Relaxed structures from a DFT study of these cases:
- phenylphosphonic acid adsorbed on bare Mo(110)
- the reaction PhPO3H2 → C6H6O3P* + H* (by O-H scission; PhPO3H2 = phenylphosphonic acid) on bare Mo(110)
- the reaction PhPO3H2 → C6H6O3P* + H* (by C-H scission; PhPO3H2 = phenylphosphonic acid) on bare Mo(110)

They can include metastable forms and reference structures, such as a clean host or a free molecule. Learned potentials proposed many of the starting structures, and made any amorphous part.

A slab (C6H7Mo64O3P), relaxed in r2SCAN+rVV10 with the first 32 atoms held:
81
Lattice="10.8912 0 0 -3.6304 10.2683 0 0 0 27.5" pbc="T T F"
Mo 0.908 1.284 6
Mo 3.63 1.284 6
Mo 6.353 1.284 6
Mo 9.076 1.284 6
Mo 0 3.851 6
Mo 2.723 3.851 6
Mo 5.446 3.851 6
Mo 8.168 3.851 6
Mo -0.908 6.418 6
Mo 1.815 6.418 6
Mo 4.538 6.418 6
Mo 7.261 6.418 6
Mo -1.815 8.985 6
Mo 0.908 8.985 6
Mo 3.63 8.985 6
Mo 6.353 8.985 6
Mo 0 0 8.223
Mo 2.723 0 8.223
Mo 5.446 0 8.223
Mo 8.168 0 8.223
Mo -0.908 2.567 8.223
Mo 1.815 2.567 8.223
Mo 4.538 2.567 8.223
Mo 7.261 2.567 8.223
Mo -1.815 5.134 8.223
Mo 0.908 5.134 8.223
Mo 3.63 5.134 8.223
Mo 6.353 5.134 8.223
Mo -2.723 7.701 8.223
Mo 0 7.701 8.223
Mo 2.723 7.701 8.223
Mo 5.446 7.701 8.223
Mo 6.361 1.29 10.432
Mo 2.725 3.842 10.44
Mo -0.908 6.405 10.431
Mo 0.915 8.982 10.429
Mo 3.636 8.997 10.446
Mo 6.362 8.983 10.445
Mo 0.906 1.283 10.451
Mo 3.64 1.277 10.463
Mo 9.081 1.282 10.469
Mo 0.004 3.847 10.466
Mo 8.172 3.849 10.457
Mo 5.429 3.857 10.458
Mo 1.816 6.401 10.454
Mo 4.521 6.428 10.47
Mo 7.256 6.423 10.455
Mo -1.806 8.981 10.457
Mo 2.678 0.028 12.607
Mo 8.183 0.015 12.565
Mo 1.816 2.546 12.589
Mo -0.905 2.565 12.596
Mo 4.535 2.567 12.565
Mo 7.258 2.573 12.584
Mo 0.917 5.112 12.568
Mo 6.388 5.114 12.564
Mo 9.068 5.134 12.582
Mo -2.719 7.702 12.572
Mo 5.485 7.692 12.635
Mo -3.607 10.265 12.596
Mo 3.664 5.109 12.711
Mo 0.003 7.699 12.658
Mo 2.748 7.687 12.659
Mo 1.821 10.253 12.675
C 0.256 9.426 14.631
C 1.251 7.163 14.703
C 2.6 7.756 14.834
C 0.09 7.997 14.835
C 2.715 9.221 14.764
O 3.762 5.304 14.888
H -0.616 10.044 14.903
C 1.549 10.044 14.861
H 1.153 6.126 15.033
O 5.206 7.554 14.982
H 3.658 9.649 15.102
H 5.242 0.748 15.334
H -0.799 7.615 15.322
P 3.874 6.728 15.37
H 6.012 7.307 15.461
O 4.094 6.654 16.957
H 3.833 5.793 17.305

A slab (C6H7Mo64O3P), relaxed in r2SCAN+rVV10 with the first 32 atoms held:
81
Lattice="10.8912 0 0 -3.6304 10.2683 0 0 0 27.5" pbc="T T F"
Mo 0.908 1.284 6
Mo 3.63 1.284 6
Mo 6.353 1.284 6
Mo 9.076 1.284 6
Mo 0 3.851 6
Mo 2.723 3.851 6
Mo 5.446 3.851 6
Mo 8.168 3.851 6
Mo -0.908 6.418 6
Mo 1.815 6.418 6
Mo 4.538 6.418 6
Mo 7.261 6.418 6
Mo -1.815 8.985 6
Mo 0.908 8.985 6
Mo 3.63 8.985 6
Mo 6.353 8.985 6
Mo 0 0 8.223
Mo 2.723 0 8.223
Mo 5.446 0 8.223
Mo 8.168 0 8.223
Mo -0.908 2.567 8.223
Mo 1.815 2.567 8.223
Mo 4.538 2.567 8.223
Mo 7.261 2.567 8.223
Mo -1.815 5.134 8.223
Mo 0.908 5.134 8.223
Mo 3.63 5.134 8.223
Mo 6.353 5.134 8.223
Mo -2.723 7.701 8.223
Mo 0 7.701 8.223
Mo 2.723 7.701 8.223
Mo 5.446 7.701 8.223
Mo 6.346 1.286 10.448
Mo 0.008 3.848 10.438
Mo 2.73 3.86 10.43
Mo 8.167 3.85 10.426
Mo -0.895 6.41 10.435
Mo 4.542 6.425 10.447
Mo 0.899 8.994 10.434
Mo 0.912 1.274 10.463
Mo 3.618 1.288 10.466
Mo 9.078 1.276 10.46
Mo 5.444 3.861 10.457
Mo 1.828 6.415 10.452
Mo 7.264 6.415 10.464
Mo -1.817 8.988 10.472
Mo 3.622 8.985 10.455
Mo 6.342 8.985 10.46
Mo 9.926 2.569 12.549
Mo 10.874 0.024 12.65
Mo 1.807 2.586 12.649
Mo 4.566 2.555 12.635
Mo 7.264 2.565 12.586
Mo 0.879 5.137 12.64
Mo 6.39 5.125 12.563
Mo 9.084 5.107 12.58
Mo 0.001 7.691 12.57
Mo 5.441 7.713 12.587
Mo 8.15 7.651 12.561
Mo 2.713 7.75 12.555
Mo -0.909 10.171 12.63
Mo 1.789 10.263 12.579
Mo 4.579 10.263 12.613
Mo 3.646 5.171 12.703
O -2.291 10.225 14.496
C 3.389 2.567 14.701
C 1.283 3.913 14.746
C 1.936 2.615 14.847
C 4.161 3.79 14.788
C 2.081 5.117 14.801
H 9.921 1.295 14.936
C 3.509 5.056 14.929
H 3.873 1.66 15.056
H 5.183 3.716 15.143
H 0.261 3.972 15.103
H 1.598 6.024 15.146
P 1.134 1.179 15.408
H 4.035 5.874 15.401
O -0.379 1.428 15.735
O 1.785 0.829 16.81
H -2.025 10.193 17.098

A slab (C6H7Mo64O3P), relaxed in r2SCAN+rVV10 with the first 32 atoms held:
81
Lattice="10.8912 0 0 -3.6304 10.2683 0 0 0 27.5" pbc="T T F"
Mo 0.908 1.284 6
Mo 3.63 1.284 6
Mo 6.353 1.284 6
Mo 9.076 1.284 6
Mo 0 3.851 6
Mo 2.723 3.851 6
Mo 5.446 3.851 6
Mo 8.168 3.851 6
Mo -0.908 6.418 6
Mo 1.815 6.418 6
Mo 4.538 6.418 6
Mo 7.261 6.418 6
Mo -1.815 8.985 6
Mo 0.908 8.985 6
Mo 3.63 8.985 6
Mo 6.353 8.985 6
Mo 0 0 8.223
Mo 2.723 0 8.223
Mo 5.446 0 8.223
Mo 8.168 0 8.223
Mo -0.908 2.567 8.223
Mo 1.815 2.567 8.223
Mo 4.538 2.567 8.223
Mo 7.261 2.567 8.223
Mo -1.815 5.134 8.223
Mo 0.908 5.134 8.223
Mo 3.63 5.134 8.223
Mo 6.353 5.134 8.223
Mo -2.723 7.701 8.223
Mo 0 7.701 8.223
Mo 2.723 7.701 8.223
Mo 5.446 7.701 8.223
Mo 0.903 1.271 10.436
Mo 6.353 1.285 10.441
Mo 8.171 3.86 10.437
Mo -0.922 6.428 10.441
Mo 4.548 6.426 10.436
Mo 0.9 8.979 10.437
Mo 6.364 8.977 10.441
Mo 3.637 1.274 10.464
Mo 9.076 1.287 10.458
Mo 2.736 3.841 10.467
Mo 5.455 3.847 10.463
Mo 0.001 3.852 10.464
Mo 1.815 6.415 10.464
Mo 7.256 6.414 10.463
Mo -1.814 8.99 10.462
Mo 3.627 8.984 10.458
Mo 0.011 0.019 12.585
Mo 2.718 0.017 12.578
Mo -0.905 2.568 12.571
Mo 1.822 2.57 12.612
Mo -1.803 5.126 12.583
Mo 3.631 5.128 12.612
Mo 6.336 5.132 12.578
Mo 0.806 5.204 12.627
Mo 0.012 7.691 12.582
Mo 2.722 7.697 12.571
Mo 5.43 7.683 12.584
Mo 8.163 7.705 12.584
Mo 4.625 10.205 12.59
Mo 7.276 2.558 12.673
Mo 1.829 10.255 12.672
Mo 4.553 2.556 12.793
O 2.043 4.333 13.996
C 7.148 0.72 14.583
H 8.038 0.091 14.794
P 3.405 3.366 14.808
C 5.874 0.076 14.862
C 4.722 0.91 14.926
C 7.33 2.135 14.868
C 6.162 2.943 14.94
C 4.857 2.341 15.039
H 3.777 0.479 15.248
H 8.263 2.488 15.291
H 6.255 3.977 15.262
H 2.221 9.353 15.298
H 1.446 2.696 15.483
H 3.376 5.432 15.493
O 2.367 2.527 15.723
O 3.85 4.623 15.727

A slab (C6H7Mo64O3P), relaxed in r2SCAN+rVV10 with the first 32 atoms held:
81
Lattice="10.8912 0 0 -3.6304 10.2683 0 0 0 27.5" pbc="T T F"
Mo 0.908 1.284 6
Mo 3.63 1.284 6
Mo 6.353 1.284 6
Mo 9.076 1.284 6
Mo 0 3.851 6
Mo 2.723 3.851 6
Mo 5.446 3.851 6
Mo 8.168 3.851 6
Mo -0.908 6.418 6
Mo 1.815 6.418 6
Mo 4.538 6.418 6
Mo 7.261 6.418 6
Mo -1.815 8.985 6
Mo 0.908 8.985 6
Mo 3.63 8.985 6
Mo 6.353 8.985 6
Mo 0 0 8.223
Mo 2.723 0 8.223
Mo 5.446 0 8.223
Mo 8.168 0 8.223
Mo -0.908 2.567 8.223
Mo 1.815 2.567 8.223
Mo 4.538 2.567 8.223
Mo 7.261 2.567 8.223
Mo -1.815 5.134 8.223
Mo 0.908 5.134 8.223
Mo 3.63 5.134 8.223
Mo 6.353 5.134 8.223
Mo -2.723 7.701 8.223
Mo 0 7.701 8.223
Mo 2.723 7.701 8.223
Mo 5.446 7.701 8.223
Mo 0.893 1.281 10.435
Mo 6.344 1.287 10.439
Mo 9.081 1.264 10.443
Mo 8.184 3.841 10.444
Mo 0.009 3.856 10.436
Mo -0.91 6.423 10.445
Mo 0.912 8.979 10.443
Mo 6.341 8.975 10.443
Mo 3.625 1.285 10.458
Mo 2.733 3.86 10.461
Mo 5.436 3.86 10.453
Mo 1.821 6.415 10.469
Mo 4.529 6.429 10.463
Mo 7.257 6.422 10.452
Mo -1.827 8.991 10.465
Mo 3.626 8.99 10.467
Mo 5.422 0.027 12.595
Mo 8.146 0.016 12.576
Mo 1.771 2.55 12.603
Mo 4.612 2.592 12.615
Mo 7.242 2.588 12.567
Mo 0.868 5.139 12.596
Mo 6.381 5.167 12.557
Mo 9.057 5.165 12.568
Mo -2.719 7.711 12.585
Mo 0.002 7.709 12.594
Mo 2.724 7.682 12.606
Mo 5.442 7.71 12.587
Mo -0.849 10.234 12.605
Mo 10.885 0.012 12.697
Mo 9.929 2.598 12.715
Mo 3.588 5.136 12.66
O 4.079 3.837 14.46
C 1.575 0.86 14.555
C 0.573 3.149 14.671
H 2.439 0.233 14.842
C 1.764 2.312 14.78
C 0.288 0.265 14.876
C 10.035 1.115 14.889
C -0.743 2.554 14.887
H 0.668 4.186 15.009
H 9.095 0.7 15.244
H 4.655 1.346 15.187
P 3.253 2.95 15.405
H 9.387 3.138 15.388
H 7.504 9.562 15.352
O 4.167 1.783 15.93
O 2.896 3.81 16.68
H 3.55 4.494 16.874

A slab (C6H7Mo64O3P), relaxed in r2SCAN+rVV10 with the first 32 atoms held:
81
Lattice="10.8912 0 0 -3.6304 10.2683 0 0 0 27.5" pbc="T T F"
Mo 0.908 1.284 6
Mo 3.63 1.284 6
Mo 6.353 1.284 6
Mo 9.076 1.284 6
Mo 0 3.851 6
Mo 2.723 3.851 6
Mo 5.446 3.851 6
Mo 8.168 3.851 6
Mo -0.908 6.418 6
Mo 1.815 6.418 6
Mo 4.538 6.418 6
Mo 7.261 6.418 6
Mo -1.815 8.985 6
Mo 0.908 8.985 6
Mo 3.63 8.985 6
Mo 6.353 8.985 6
Mo 0 0 8.223
Mo 2.723 0 8.223
Mo 5.446 0 8.223
Mo 8.168 0 8.223
Mo -0.908 2.567 8.223
Mo 1.815 2.567 8.223
Mo 4.538 2.567 8.223
Mo 7.261 2.567 8.223
Mo -1.815 5.134 8.223
Mo 0.908 5.134 8.223
Mo 3.63 5.134 8.223
Mo 6.353 5.134 8.223
Mo -2.723 7.701 8.223
Mo 0 7.701 8.223
Mo 2.723 7.701 8.223
Mo 5.446 7.701 8.223
Mo 6.376 1.286 10.438
Mo 9.081 1.293 10.438
Mo 5.443 3.857 10.442
Mo 1.803 6.411 10.433
Mo 7.264 6.42 10.449
Mo -1.824 8.985 10.445
Mo 3.626 8.995 10.432
Mo 0.922 1.27 10.459
Mo 3.641 1.269 10.461
Mo -0.004 3.85 10.462
Mo 2.72 3.854 10.45
Mo 8.164 3.854 10.47
Mo -0.914 6.42 10.463
Mo 4.534 6.423 10.454
Mo 0.889 8.985 10.462
Mo 6.34 8.994 10.465
Mo 0.004 -0.001 12.563
Mo -0.901 2.563 12.584
Mo 1.82 2.589 12.581
Mo 4.536 2.616 12.553
Mo 7.262 2.582 12.574
Mo 0.904 5.128 12.571
Mo 3.624 5.126 12.593
Mo 6.336 5.143 12.594
Mo 9.068 5.137 12.596
Mo -0.02 7.711 12.575
Mo 2.723 7.689 12.641
Mo 5.485 7.67 12.602
Mo 8.152 7.69 12.582
Mo 5.415 0.047 12.678
Mo 4.5 10.266 12.692
Mo 2.675 0.036 12.753
C 4.244 8.497 14.629
C 1.775 8.619 14.674
C 6.797 0.445 14.819
C 2.967 7.829 14.817
C 1.841 10.092 14.84
O 2.789 0.024 14.885
H 3.684 2.584 14.917
H 5.131 7.901 14.902
C 4.356 9.922 14.88
H 0.843 8.152 15.008
H 6.854 1.474 15.167
H 8.876 0.056 15.35
H 2.925 6.864 15.307
P 4.051 0.532 15.554
O 4.131 2.102 15.667
O 4.058 0.08 17.076
H 3.282 0.37 17.571

A slab (C6H7Mo64O3P), relaxed in r2SCAN+rVV10 with the first 32 atoms held:
81
Lattice="10.8912 0 0 -3.6304 10.2683 0 0 0 27.5" pbc="T T F"
Mo 0.908 1.284 6
Mo 3.63 1.284 6
Mo 6.353 1.284 6
Mo 9.076 1.284 6
Mo 0 3.851 6
Mo 2.723 3.851 6
Mo 5.446 3.851 6
Mo 8.168 3.851 6
Mo -0.908 6.418 6
Mo 1.815 6.418 6
Mo 4.538 6.418 6
Mo 7.261 6.418 6
Mo -1.815 8.985 6
Mo 0.908 8.985 6
Mo 3.63 8.985 6
Mo 6.353 8.985 6
Mo 0 0 8.223
Mo 2.723 0 8.223
Mo 5.446 0 8.223
Mo 8.168 0 8.223
Mo -0.908 2.567 8.223
Mo 1.815 2.567 8.223
Mo 4.538 2.567 8.223
Mo 7.261 2.567 8.223
Mo -1.815 5.134 8.223
Mo 0.908 5.134 8.223
Mo 3.63 5.134 8.223
Mo 6.353 5.134 8.223
Mo -2.723 7.701 8.223
Mo 0 7.701 8.223
Mo 2.723 7.701 8.223
Mo 5.446 7.701 8.223
Mo 3.627 1.286 10.45
Mo 9.087 1.296 10.439
Mo 5.448 3.843 10.444
Mo 4.526 6.413 10.433
Mo 7.246 6.429 10.441
Mo -1.804 8.985 10.438
Mo 3.648 8.988 10.434
Mo 6.35 9.003 10.437
Mo 0.911 1.277 10.466
Mo 6.361 1.278 10.464
Mo 0.009 3.842 10.464
Mo 8.172 3.845 10.453
Mo 2.718 3.85 10.47
Mo -0.9 6.412 10.455
Mo 1.805 6.412 10.463
Mo 0.917 8.98 10.464
Mo 5.381 0.003 12.608
Mo 7.251 2.548 12.589
Mo -0.901 2.568 12.586
Mo 1.808 2.594 12.616
Mo 4.54 2.554 12.598
Mo 0.948 5.132 12.649
Mo 3.661 5.107 12.592
Mo 6.369 5.099 12.562
Mo 9.041 5.098 12.557
Mo -2.707 7.682 12.562
Mo -0.083 7.686 12.621
Mo 2.786 7.708 12.634
Mo -0.884 10.246 12.598
Mo -3.613 10.252 12.574
Mo 8.18 0.007 12.667
Mo 5.498 7.672 12.703
O 0.363 6.492 14.434
C 2.877 9.279 14.575
C 4.1 7.11 14.696
C 2.83 7.823 14.82
C 4.129 9.988 14.846
C 5.356 7.806 14.882
C 5.347 9.251 14.858
H 1.969 9.833 14.874
H 4.102 6.066 15.01
H 6.244 9.752 15.215
H 7.72 0.691 15.323
P 1.462 6.938 15.417
H 6.17 7.289 15.376
H 1.959 4.856 15.581
O 1.955 5.64 16.165
O 0.785 7.858 16.502
H -0.166 7.71 16.588
